Relaxed point defects in Ti6N7 (R-3)

Each is one defect in a periodic cell, named by the atoms that it adds and removes. Nearby atoms may have rearranged, and its site needn't be the most stable one. Unless it was free, the lattice is the bulk crystal's, which may come from another functional.

One interstitial He atom (HeN7Ti6), relaxed in r2SCAN with the lattice free:
14
Lattice="3.9511 2.2812 2.434 -7.9022 0 0 -11.8533 -6.8435 0" pbc="T T T"
Ti -11.352 -3.924 0.085
Ti -5.625 -1.894 0.085
Ti -2.779 -1.025 0.085
He 0 0 0.12
Ti -16.977 -5.818 0.156
Ti -14.131 -4.95 0.156
Ti -8.404 -2.919 0.156
N -9.7 -4.228 1.293
N -6.714 -3.173 1.293
N -3.951 -2.281 1.337
N -3.342 0.557 1.293
N -12.462 -5.119 1.382
N -9.091 -1.39 1.382
N -6.104 -0.335 1.382
